Relaxed structures from a DFT study of P on Al's site at the 1/2⟨110⟩ 60° dislocation in Al (Fm-3m)

They can include metastable forms and reference structures, such as a clean host or a free molecule. Learned potentials proposed many of the starting structures, and made any amorphous part.

The defect in the dipole's cell (Al629P), relaxed in PBEsol with the first 423 atoms held:
630
Lattice="43.3893 0 -0.7098 1.2841 27.7781 0.7352 0 0 8.5178" pbc="T T T"
Al 42.283 10.453 -0.291
Al 39.009 12.646 -0.262
Al 24.313 5.518 -0.17
Al 40.767 8.048 -0.192
Al 37.442 10.248 -0.186
Al 37.671 3.33 -0.068
Al 34.268 5.519 -0.109
Al 39.254 5.678 -0.104
Al 26.018 7.792 -0.125
Al 30.944 7.769 -0.119
Al 21.109 7.94 -0.125
Al 35.867 7.873 -0.133
Al 27.684 10.086 -0.096
Al 32.569 10.109 -0.125
Al 22.811 10.21 -0.08
Al 41.154 1.187 -0.003
Al 42.734 3.523 -0.03
Al 2.209 8.272 0.344
Al 3.698 10.674 0.251
Al 0.896 5.864 0.652
Al 2.873 1.386 0.794
Al 4.491 3.717 0.83
Al 44.328 24.488 0.819
Al 40.845 26.63 0.753
Al 41.233 19.77 0.943
Al 42.745 22.14 0.854
Al 8.019 1.49 0.991
Al 42.991 15.171 1.014
Al 39.718 17.365 1.043
Al 18.273 1.177 1.109
Al 13.153 1.408 1.09
Al 9.747 3.768 1.118
Al 6.125 5.994 1.135
Al 41.42 12.756 1.096
Al 38.171 14.949 1.142
Al 20.053 3.373 1.179
Al 14.944 3.61 1.175
Al 21.814 5.596 1.242
Al 43.195 8.152 1.166
Al 39.868 10.345 1.187
Al 36.594 12.546 1.214
Al 35.153 3.246 1.332
Al 31.78 5.468 1.298
Al 36.758 5.592 1.316
Al 16.768 5.804 1.251
Al 41.759 5.77 1.322
Al 11.492 6.012 1.274
Al 28.48 7.762 1.299
Al 33.406 7.808 1.298
Al 23.559 7.853 1.292
Al 18.676 8.045 1.302
Al 38.322 7.954 1.264
Al 13.914 8.303 1.338
Al 25.244 10.131 1.331
Al 30.127 10.079 1.312
Al 35.008 10.167 1.269
Al 38.609 1.086 1.392
Al 40.196 3.424 1.367
Al 9.278 8.399 1.398
Al 20.391 10.314 1.353
Al 15.6 10.571 1.396
Al 22.07 12.585 1.393
Al 17.28 12.84 1.433
Al 10.841 10.766 1.463
Al 12.485 13.056 1.479
Al 18.94 15.113 1.468
Al 14.131 15.335 1.505
Al 9.285 15.421 1.545
Al 15.8 17.611 1.541
Al 2.543 26.828 1.519
Al 4.59 8.361 1.597
Al 6.091 10.733 1.584
Al 7.673 13.087 1.55
Al 4.438 15.35 1.617
Al 1.169 17.57 1.647
Al 6.042 17.709 1.586
Al 10.927 17.733 1.557
Al 2.744 19.945 1.594
Al 17.502 19.881 1.586
Al 12.593 20.028 1.586
Al 7.667 20.05 1.58
Al 4.342 22.299 1.57
Al 14.298 22.302 1.631
Al 9.317 22.37 1.6
Al 5.97 24.639 1.578
Al 7.621 26.969 1.622
Al 2.851 12.971 1.67
Al 16.026 24.549 1.694
Al 10.992 24.67 1.651
Al 12.698 26.944 1.728
Al 1.298 10.569 1.763
Al 17.784 26.762 1.766
Al 1.9 3.621 2.147
Al 0.314 1.288 2.159
Al 3.465 5.945 2.217
Al 41.802 24.394 2.223
Al 43.389 26.731 2.198
Al 5.437 1.463 2.298
Al 43.678 19.864 2.326
Al 7.12 3.751 2.441
Al 43.83 12.869 2.449
Al 42.132 17.473 2.403
Al 15.714 1.298 2.523
Al 10.59 1.477 2.476
Al 42.283 10.453 2.548
Al 40.58 15.061 2.495
Al 17.508 3.488 2.596
Al 12.357 3.721 2.583
Al 40.767 8.048 2.648
Al 39.009 12.646 2.577
Al 24.312 5.518 2.669
Al 34.268 5.519 2.73
Al 19.304 5.694 2.663
Al 39.254 5.678 2.736
Al 14.176 5.92 2.684
Al 8.78 6.023 2.666
Al 26.018 7.792 2.714
Al 30.943 7.769 2.72
Al 21.109 7.94 2.714
Al 35.867 7.873 2.706
Al 16.274 8.166 2.736
Al 27.684 10.086 2.743
Al 32.569 10.109 2.714
Al 37.442 10.248 2.653
Al 41.154 1.187 2.837
Al 37.671 3.33 2.771
Al 42.734 3.523 2.809
Al 11.592 8.408 2.785
Al 22.811 10.21 2.76
Al 17.988 10.436 2.791
Al 13.221 10.698 2.846
Al 19.672 12.708 2.832
Al 6.946 8.365 2.88
Al 8.466 10.761 2.934
Al 14.886 12.964 2.875
Al 10.078 13.096 2.929
Al 16.541 15.235 2.907
Al 11.711 15.399 2.942
Al 18.22 17.507 2.947
Al 5.264 13.044 3.023
Al 6.861 15.402 2.995
Al 3.602 17.651 3.031
Al 8.484 17.739 2.988
Al 13.367 17.689 2.969
Al 5.204 20.01 3.003
Al 15.051 19.967 3.008
Al 10.131 20.057 3.002
Al 1.852 22.226 2.984
Al 6.83 22.35 3.002
Al 11.806 22.353 3.037
Al 3.457 24.572 2.968
Al 8.481 24.676 3.034
Al 5.082 26.911 2.983
Al 3.698 10.674 3.091
Al 2.017 15.271 3.087
Al 16.796 22.224 3.058
Al 13.506 24.626 3.097
Al 10.161 26.978 3.105
Al 2.209 8.272 3.184
Al 15.237 26.868 3.173
Al 0.896 5.864 3.491
Al 2.873 1.386 3.633
Al 40.845 26.63 3.592
Al 4.491 3.717 3.669
Al 42.745 22.14 3.694
Al 44.328 24.488 3.658
Al 8.019 1.49 3.83
Al 41.233 19.77 3.782
Al 18.273 1.177 3.948
Al 13.153 1.408 3.929
Al 41.42 12.756 3.935
Al 42.991 15.171 3.853
Al 39.718 17.365 3.882
Al 20.053 3.373 4.018
Al 14.944 3.61 4.014
Al 9.747 3.768 3.958
Al 6.125 5.994 3.974
Al 43.195 8.152 4.005
Al 39.868 10.345 4.027
Al 38.171 14.949 3.981
Al 31.78 5.468 4.137
Al 21.814 5.596 4.082
Al 16.768 5.804 4.09
Al 11.492 6.012 4.114
Al 28.48 7.762 4.138
Al 33.406 7.808 4.137
Al 23.559 7.853 4.131
Al 18.676 8.045 4.142
Al 38.322 7.954 4.104
Al 35.008 10.167 4.108
Al 36.594 12.546 4.053
Al 38.609 1.086 4.231
Al 35.153 3.246 4.171
Al 40.196 3.424 4.206
Al 36.758 5.592 4.155
Al 41.759 5.77 4.161
Al 13.914 8.303 4.177
Al 9.278 8.399 4.238
Al 25.244 10.131 4.17
Al 30.127 10.079 4.152
Al 20.391 10.314 4.192
Al 15.6 10.571 4.235
Al 22.07 12.585 4.233
Al 10.841 10.766 4.302
Al 17.28 12.84 4.272
Al 12.485 13.056 4.318
Al 18.94 15.113 4.308
Al 14.131 15.335 4.344
Al 4.59 8.361 4.436
Al 6.091 10.733 4.423
Al 7.673 13.087 4.389
Al 9.285 15.421 4.384
Al 15.8 17.611 4.38
Al 6.042 17.709 4.425
Al 10.927 17.733 4.397
Al 2.744 19.945 4.433
Al 17.502 19.881 4.426
Al 12.593 20.028 4.425
Al 7.667 20.05 4.419
Al 4.342 22.299 4.409
Al 9.317 22.37 4.44
Al 5.97 24.639 4.417
Al 2.543 26.828 4.358
Al 2.851 12.971 4.509
Al 4.438 15.35 4.456
Al 1.169 17.57 4.487
Al 14.298 22.302 4.47
Al 16.026 24.549 4.533
Al 10.992 24.67 4.49
Al 7.621 26.969 4.461
Al 1.298 10.569 4.602
Al 17.784 26.762 4.605
Al 12.698 26.944 4.567
Al 0.314 1.288 4.998
Al 1.9 3.621 4.986
Al 43.389 26.731 5.037
Al 5.437 1.463 5.137
Al 3.465 5.945 5.056
Al 41.802 24.394 5.062
Al 42.132 17.473 5.243
Al 43.678 19.864 5.165
Al 10.59 1.477 5.316
Al 7.12 3.751 5.281
Al 43.83 12.869 5.289
Al 40.58 15.061 5.334
Al 15.714 1.298 5.362
Al 17.508 3.488 5.436
Al 12.357 3.721 5.422
Al 42.283 10.453 5.387
Al 39.009 12.646 5.417
Al 24.312 5.518 5.508
Al 19.304 5.694 5.502
Al 14.176 5.92 5.523
Al 8.78 6.023 5.506
Al 35.867 7.873 5.545
Al 40.767 8.048 5.487
Al 37.442 10.248 5.493
Al 37.671 3.33 5.61
Al 42.734 3.523 5.648
Al 34.268 5.519 5.57
Al 39.254 5.678 5.575
Al 26.018 7.792 5.553
Al 30.944 7.769 5.56
Al 21.109 7.94 5.553
Al 16.274 8.166 5.576
Al 11.592 8.408 5.624
Al 27.684 10.086 5.582
Al 32.569 10.109 5.554
Al 22.811 10.21 5.599
Al 17.988 10.436 5.63
Al 41.154 1.187 5.676
Al 6.946 8.365 5.72
Al 13.221 10.698 5.685
Al 19.672 12.708 5.671
Al 14.886 12.964 5.714
Al 16.541 15.235 5.746
Al 8.466 10.761 5.773
Al 10.078 13.096 5.768
Al 6.861 15.402 5.835
Al 11.711 15.399 5.781
Al 18.22 17.507 5.787
Al 8.484 17.739 5.827
Al 13.367 17.689 5.809
Al 5.204 20.01 5.842
Al 15.051 19.967 5.847
Al 10.131 20.057 5.841
Al 1.852 22.226 5.823
Al 6.83 22.35 5.841
Al 3.457 24.572 5.807
Al 5.082 26.911 5.823
Al 3.698 10.674 5.93
Al 5.264 13.044 5.863
Al 2.017 15.271 5.926
Al 3.602 17.651 5.871
Al 16.796 22.224 5.897
Al 11.806 22.353 5.877
Al 13.506 24.626 5.936
Al 8.481 24.676 5.873
Al 10.161 26.978 5.945
Al 2.209 8.272 6.023
Al 15.237 26.868 6.012
Al 0.896 5.864 6.33
Al 40.845 26.63 6.432
Al 2.873 1.386 6.472
Al 4.491 3.717 6.508
Al 42.745 22.14 6.533
Al 44.328 24.488 6.497
Al 41.233 19.77 6.622
Al 8.019 1.49 6.669
Al 42.991 15.171 6.692
Al 39.718 17.365 6.722
Al 18.273 1.177 6.787
Al 13.153 1.408 6.769
Al 9.747 3.768 6.797
Al 6.125 5.994 6.814
Al 43.195 8.152 6.845
Al 41.42 12.756 6.775
Al 38.171 14.949 6.82
Al 20.053 3.373 6.858
Al 14.944 3.61 6.853
Al 21.814 5.596 6.921
Al 16.768 5.804 6.929
Al 38.322 7.954 6.943
Al 35.008 10.167 6.948
Al 39.868 10.345 6.866
Al 36.594 12.546 6.893
Al 35.153 3.246 7.01
Al 40.196 3.424 7.046
Al 31.78 5.468 6.976
Al 36.758 5.592 6.995
Al 41.759 5.77 7
Al 11.493 6.012 6.953
Al 28.48 7.762 6.977
Al 33.406 7.808 6.976
Al 23.559 7.853 6.971
Al 18.676 8.045 6.981
Al 13.914 8.303 7.016
Al 25.244 10.131 7.01
Al 30.127 10.079 6.991
Al 20.391 10.314 7.032
Al 38.609 1.086 7.071
Al 9.278 8.399 7.077
Al 15.6 10.571 7.074
Al 10.841 10.766 7.142
Al 22.07 12.585 7.072
Al 17.28 12.84 7.112
Al 18.94 15.113 7.147
Al 7.673 13.087 7.228
Al 12.485 13.056 7.157
Al 14.131 15.335 7.183
Al 9.285 15.421 7.223
Al 15.8 17.611 7.219
Al 10.927 17.733 7.236
Al 4.342 22.299 7.248
Al 2.543 26.828 7.197
Al 4.59 8.361 7.275
Al 6.091 10.733 7.262
Al 2.851 12.971 7.348
Al 4.438 15.35 7.295
Al 1.169 17.57 7.326
Al 6.042 17.709 7.265
Al 2.744 19.945 7.273
Al 17.502 19.881 7.265
Al 12.593 20.028 7.264
Al 7.667 20.05 7.258
Al 14.298 22.302 7.31
Al 9.317 22.37 7.279
Al 5.97 24.639 7.256
Al 10.992 24.67 7.33
Al 7.621 26.969 7.301
Al 1.298 10.569 7.442
Al 16.026 24.549 7.372
Al 17.784 26.762 7.445
Al 12.698 26.944 7.406
Al 0.314 1.288 7.838
Al 1.9 3.621 7.826
Al 3.465 5.945 7.895
Al 41.802 24.394 7.901
Al 43.389 26.731 7.876
Al 5.437 1.463 7.977
Al 43.678 19.864 8.005
Al 7.12 3.751 8.12
Al 43.83 12.869 8.128
Al 42.132 17.473 8.082
Al 15.714 1.298 8.202
Al 10.59 1.477 8.155
Al 40.58 15.061 8.174
Al 17.508 3.488 8.275
Al 12.357 3.721 8.262
Al 19.304 5.694 8.341
Al 8.78 6.023 8.345
Al 14.176 5.92 8.362
Al 16.274 8.166 8.415
Al 11.592 8.408 8.464
Al 17.988 10.436 8.47
Al 13.221 10.698 8.524
Al 19.672 12.708 8.511
Al 6.946 8.365 8.559
Al 8.466 10.761 8.613
Al 14.886 12.964 8.553
Al 10.078 13.096 8.607
Al 16.541 15.235 8.586
Al 11.711 15.399 8.621
Al 18.22 17.507 8.626
Al 13.367 17.689 8.648
Al 3.457 24.572 8.647
Al 5.264 13.044 8.702
Al 6.861 15.402 8.674
Al 3.602 17.651 8.71
Al 8.484 17.739 8.667
Al 5.204 20.01 8.681
Al 15.051 19.967 8.687
Al 10.131 20.057 8.68
Al 1.852 22.226 8.663
Al 16.796 22.224 8.737
Al 6.83 22.35 8.681
Al 11.806 22.353 8.716
Al 8.481 24.676 8.713
Al 5.082 26.911 8.662
Al 2.017 15.271 8.766
Al 13.506 24.626 8.776
Al 10.161 26.978 8.784
Al 15.237 26.868 8.852
Al 20.83 1.058 -0.301
Al 25.92 0.866 -0.233
Al 27.625 3.135 -0.162
Al 22.588 3.27 -0.225
Al 34.175 12.468 -0.162
Al 30.989 0.836 -0.114
Al 32.635 3.176 -0.102
Al 29.295 5.444 -0.129
Al 29.326 12.397 -0.093
Al 36.074 0.998 -0.047
Al 24.48 12.484 -0.048
Al 23.658 24.211 0.292
Al 25.458 26.412 0.395
Al 28.787 24.118 0.545
Al 32.705 21.806 0.574
Al 30.607 26.274 0.568
Al 34.207 24.13 0.717
Al 35.761 26.451 0.705
Al 39.278 24.298 0.798
Al 37.749 21.956 0.852
Al 23.378 0.953 1.143
Al 36.392 19.56 1.081
Al 25.109 3.188 1.222
Al 34.909 17.148 1.183
Al 28.465 0.819 1.251
Al 33.535 0.916 1.348
Al 30.133 3.137 1.293
Al 26.807 5.459 1.273
Al 31.75 12.416 1.297
Al 28.534 14.725 1.349
Al 33.349 14.772 1.258
Al 30.126 17.082 1.32
Al 31.642 19.423 1.336
Al 26.901 12.42 1.351
Al 23.724 14.855 1.416
Al 25.384 17.119 1.428
Al 20.621 17.383 1.502
Al 27.02 19.406 1.453
Al 22.331 19.652 1.547
Al 24.389 21.892 1.612
Al 19.302 22.127 1.635
Al 26.222 24.08 1.719
Al 21.094 24.336 1.698
Al 30.081 21.842 1.814
Al 22.898 26.521 1.785
Al 28.009 26.362 1.924
Al 31.623 24.085 2.04
Al 33.207 26.371 2.077
Al 35.208 21.876 2.203
Al 36.736 24.206 2.196
Al 38.303 26.535 2.157
Al 40.253 22.045 2.281
Al 38.8 19.666 2.415
Al 20.827 1.06 2.538
Al 37.309 17.256 2.526
Al 25.918 0.869 2.618
Al 22.588 3.271 2.615
Al 35.762 14.848 2.619
Al 33.998 19.456 2.625
Al 30.993 0.843 2.729
Al 27.625 3.134 2.68
Al 32.638 3.18 2.738
Al 29.293 5.444 2.712
Al 29.326 12.396 2.746
Al 34.174 12.47 2.677
Al 30.935 14.737 2.725
Al 32.51 17.081 2.682
Al 36.072 0.996 2.795
Al 24.481 12.483 2.791
Al 26.125 14.762 2.806
Al 27.763 17.051 2.801
Al 29.314 19.444 2.834
Al 21.331 14.98 2.863
Al 23.005 17.245 2.888
Al 24.691 19.51 2.926
Al 19.931 19.774 2.99
Al 27.189 21.797 2.96
Al 21.829 22.016 3.04
Al 23.654 24.209 3.136
Al 18.556 24.449 3.12
Al 25.452 26.407 3.234
Al 20.337 26.646 3.19
Al 28.923 24.026 3.294
Al 32.615 21.824 3.421
Al 30.62 26.303 3.426
Al 35.759 26.445 3.549
Al 34.17 24.119 3.565
Al 39.28 24.299 3.636
Al 37.747 21.954 3.689
Al 36.384 19.562 3.919
Al 23.376 0.95 3.98
Al 34.907 17.147 4.019
Al 28.461 0.814 4.097
Al 30.13 3.136 4.133
Al 25.109 3.191 4.063
Al 26.808 5.461 4.113
Al 31.75 12.418 4.133
Al 33.346 14.776 4.097
Al 33.527 0.907 4.187
Al 26.901 12.418 4.188
Al 28.533 14.719 4.19
Al 30.131 17.058 4.168
Al 31.639 19.42 4.189
Al 23.723 14.852 4.256
Al 25.381 17.115 4.268
Al 20.622 17.383 4.342
Al 27.006 19.393 4.288
Al 22.333 19.653 4.386
Al 24.441 21.898 4.439
Al 19.3 22.128 4.473
Al 26.272 24.085 4.533
Al 21.097 24.335 4.537
Al 29.914 21.767 4.638
Al 22.891 26.525 4.624
Al 28.042 26.31 4.74
Al 31.541 24.02 4.893
Al 33.179 26.346 4.924
Al 35.198 21.877 5.035
Al 36.736 24.205 5.035
Al 38.304 26.534 4.999
Al 40.253 22.045 5.12
Al 38.799 19.665 5.251
Al 20.829 1.059 5.379
Al 37.309 17.253 5.362
Al 25.923 0.863 5.451
Al 27.624 3.138 5.522
Al 22.586 3.271 5.454
Al 29.295 5.446 5.548
Al 34.172 12.468 5.517
Al 35.76 14.848 5.456
Al 32.51 17.084 5.524
Al 34.007 19.447 5.464
Al 30.984 0.832 5.569
Al 36.069 0.996 5.633
Al 32.636 3.176 5.579
Al 29.327 12.398 5.585
Al 24.48 12.483 5.631
Al 30.937 14.734 5.567
Al 26.123 14.758 5.646
Al 27.758 17.041 5.643
Al 21.33 14.981 5.703
Al 23.006 17.248 5.73
Al 29.305 19.384 5.694
Al 24.691 19.514 5.769
Al 19.934 19.776 5.829
Al 27.077 21.767 5.796
Al 21.838 22.018 5.873
Al 23.669 24.209 5.966
Al 18.555 24.45 5.96
Al 20.338 26.645 6.029
Al 28.851 23.965 6.132
Al 25.467 26.408 6.062
Al 32.631 21.806 6.253
Al 30.596 26.257 6.269
Al 34.178 24.117 6.409
Al 35.75 26.444 6.388
Al 37.748 21.952 6.525
Al 39.279 24.298 6.474
Al 23.379 0.948 6.818
Al 36.394 19.551 6.753
Al 28.457 0.807 6.931
Al 25.109 3.188 6.9
Al 33.346 14.773 6.935
Al 34.912 17.141 6.858
Al 33.521 0.902 7.024
Al 30.128 3.136 6.972
Al 26.807 5.462 6.951
Al 26.899 12.418 7.031
Al 31.75 12.417 6.975
Al 28.529 14.715 7.032
Al 30.131 17.039 7.017
Al 31.647 19.421 7.034
Al 23.724 14.854 7.095
Al 25.383 17.115 7.11
Al 27.008 19.387 7.141
Al 20.622 17.383 7.181
Al 22.332 19.651 7.225
Al 24.387 21.892 7.279
Al 19.304 22.128 7.312
Al 26.221 24.105 7.389
Al 21.1 24.334 7.374
Al 22.896 26.523 7.462
Al 28.024 26.313 7.565
Al 31.487 23.921 7.724
Al 33.157 26.323 7.754
Al 38.306 26.538 7.835
Al 35.242 21.865 7.874
P 29.481 22.102 7.88
Al 36.751 24.209 7.871
Al 40.252 22.046 7.96
Al 38.801 19.665 8.092
Al 37.308 17.254 8.203
Al 35.761 14.849 8.297
Al 34.021 19.439 8.299
Al 30.938 14.727 8.411
Al 32.513 17.078 8.362
Al 26.128 14.767 8.485
Al 21.331 14.98 8.542
Al 27.773 17.065 8.483
Al 29.331 19.597 8.494
Al 23.006 17.248 8.567
Al 24.689 19.514 8.612
Al 27.005 21.794 8.641
Al 19.933 19.776 8.668
Al 21.827 22.018 8.717
Al 18.556 24.449 8.8
Al 20.338 26.645 8.867
